Relaxed structures from a DFT study of HfCp(NMe2)3 adsorbed on bare AlN(10-10)

They can include metastable forms and reference structures, such as a clean host or a free molecule. Learned potentials proposed many of the starting structures, and made any amorphous part.

A slab (Al88C11H23HfN91), relaxed in r2SCAN+rVV10 with the first 88 atoms held:
214
Lattice="13.624 0 0 -4.8548 12.4616 0 0 0 33" pbc="T T F"
N 3.315 0.979 5
N 9.066 2.111 5
N 1.194 3.244 5
N 6.945 4.377 5
N -0.928 5.51 5
N 4.824 6.643 5
N 10.575 7.776 5
N 2.703 8.909 5
N 8.454 10.042 5
N 0.581 11.175 5
N 6.333 12.307 5
Al 12.464 1.041 5.201
Al 4.592 2.174 5.201
Al 10.343 3.307 5.201
Al 2.47 4.44 5.201
Al 8.222 5.573 5.201
Al 0.349 6.705 5.201
Al 6.101 7.838 5.201
Al -1.772 8.971 5.201
Al 3.979 10.104 5.201
Al -3.893 11.237 5.201
Al 1.858 12.37 5.201
N 0.442 0.414 5.84
Al 9.7 0.579 5.763
N 6.193 1.547 5.84
Al 1.828 1.712 5.763
N 11.944 2.68 5.84
Al 7.579 2.845 5.763
N 4.072 3.813 5.84
Al -0.294 3.978 5.763
N 9.823 4.946 5.84
Al 5.458 5.111 5.763
N 1.95 6.079 5.84
Al -2.415 6.244 5.763
N 7.702 7.212 5.84
Al 3.337 7.377 5.763
N -0.171 8.345 5.84
Al 9.088 8.509 5.763
N 5.581 9.477 5.84
Al 1.215 9.642 5.763
N -2.292 10.61 5.84
Al 6.967 10.775 5.763
N 3.459 11.743 5.84
Al -0.906 11.908 5.763
N 10.11 0.962 7.64
N 2.237 2.095 7.64
N 7.988 3.228 7.64
N 0.116 4.361 7.64
N 5.867 5.494 7.64
N -2.006 6.627 7.64
N 3.746 7.759 7.64
N 9.497 8.892 7.64
N 1.625 10.025 7.64
N 7.376 11.158 7.64
N -0.497 12.291 7.64
Al 5.735 1.119 7.68
Al 11.487 2.252 7.68
Al 3.614 3.384 7.68
Al 9.365 4.517 7.68
Al 1.493 5.65 7.68
Al 7.244 6.783 7.68
Al -0.628 7.916 7.68
Al 5.123 9.049 7.68
Al -2.75 10.182 7.68
Al 3.002 11.315 7.68
Al 8.753 12.447 7.68
N 7.236 0.398 8.535
Al 2.873 0.565 8.512
N 12.988 1.531 8.535
Al 8.625 1.698 8.512
N 5.115 2.664 8.535
Al 0.752 2.831 8.512
N 10.866 3.797 8.535
Al 6.503 3.964 8.512
N 2.994 4.929 8.535
Al -1.369 5.096 8.512
N 8.745 6.062 8.535
Al 4.382 6.229 8.512
N 0.872 7.195 8.535
Al 10.133 7.362 8.512
N 6.624 8.328 8.535
Al 2.261 8.495 8.512
N -1.249 9.461 8.535
Al 8.012 9.628 8.512
N 4.503 10.594 8.535
Al 0.14 10.761 8.512
N -3.37 11.727 8.535
Al 5.891 11.894 8.512
N 3.294 0.963 10.316
Al 12.54 1.136 10.342
N 9.043 2.108 10.324
Al 4.689 2.259 10.343
N 1.166 3.239 10.316
N 6.932 4.365 10.319
Al 2.561 4.531 10.338
N -0.957 5.502 10.327
Al 8.312 5.655 10.331
N 4.827 6.607 10.338
Al 0.444 6.792 10.344
N 10.555 7.77 10.323
Al 6.197 7.919 10.333
N 2.709 8.883 10.328
Al -1.675 9.057 10.337
N 8.442 10.019 10.326
N 0.576 11.151 10.317
Al -3.805 11.327 10.337
N 6.304 12.29 10.327
Al 1.965 12.457 10.342
Al 10.418 3.412 10.361
Al 4.096 10.188 10.357
N 0.407 0.402 11.198
Al 9.66 0.57 11.193
N 6.176 1.52 11.19
Al 1.786 1.687 11.157
N 11.905 2.669 11.228
Al 7.54 2.827 11.215
N 4.035 3.791 11.194
Al -0.337 3.952 11.17
Al 5.439 5.037 11.216
N 1.934 6.064 11.222
Al 11.171 6.242 11.196
N 7.691 7.199 11.215
Al 3.328 7.336 11.181
N -0.184 8.326 11.21
Al 9.083 8.499 11.227
Al 1.201 9.609 11.168
N -2.313 10.59 11.193
Al 6.952 10.75 11.182
N 3.453 11.715 11.214
Al -0.932 11.876 11.155
N 9.781 4.964 11.258
N 5.589 9.432 11.254
N 10.097 0.992 13.045
Al 5.75 1.132 13.049
N 2.215 2.113 12.982
N 7.993 3.258 13.005
N 0.122 4.382 13.01
N -1.982 6.652 13.016
Al 7.24 6.761 12.969
N 3.817 7.752 13.046
N 9.539 8.914 13.049
N 1.667 10.023 13.005
N 7.38 11.195 12.986
N -0.484 12.283 12.976
Al 0.003 0.042 13.064
Al 11.473 2.295 13.108
Al 3.625 3.387 13.052
Al 9.334 4.577 13.116
N 5.904 5.447 13.069
Al 1.515 5.668 13.092
Al -0.581 7.944 13.078
Al 5.198 9.057 13.116
Al -2.702 10.225 13.053
Al 3.042 11.336 13.084
Al 2.796 0.498 13.624
Al 0.636 2.742 13.642
Al -1.474 5.015 13.635
Al 4.288 6.075 13.643
Al 2.195 8.393 13.647
Al 0.069 10.673 13.627
Al 8.494 1.637 13.742
Al 5.791 11.819 13.652
N 7.229 0.391 13.828
N 5.055 2.617 13.779
N -1.218 9.484 13.836
Al 8.058 9.717 13.827
N -3.351 11.762 13.812
N 12.973 1.556 13.867
N 10.847 3.853 13.864
N 2.988 4.912 13.857
N 0.904 7.212 13.86
Al 10.191 7.37 13.893
N 4.535 10.582 13.862
Al 6.436 3.767 13.971
N 8.683 6.205 14.011
N 6.75 8.291 13.985
H 9.145 3.551 15.5
Hf 7.904 7.529 15.626
H 8.486 1.891 15.737
N 7.036 3.504 15.73
H 5.977 10.079 15.748
N 10.254 7.438 15.841
N 8.113 9.859 15.75
H 6.913 11.606 15.774
C 8.339 3.008 15.997
H 9.796 5.351 16.001
H -2.164 9.191 15.98
H -3.477 10.396 16.006
H -2.115 5.739 16.141
C 6.873 10.555 16.137
H 5.534 5.624 16.309
H 5.067 3.264 16.43
C 10.493 6.085 16.391
H 9.016 11.637 16.432
C -2.376 8.286 16.534
C 9.189 10.558 16.473
H 6.065 1.831 16.619
H -1.424 7.745 16.581
C 6.08 2.932 16.665
C 6.172 6.298 16.864
H 5.051 8.226 16.879
H 8.586 2.969 17.072
C 5.911 7.651 17.189
H 6.788 10.652 17.222
H 7.865 4.966 17.364
C 7.408 5.934 17.453
H 10.44 6.099 17.485
H 9.217 10.245 17.524
H -2.69 8.511 17.559
H 6.313 3.221 17.703
C 6.988 8.117 17.972
C 7.913 7.065 18.129
H 7.1 9.107 18.382
H 8.843 7.122 18.675
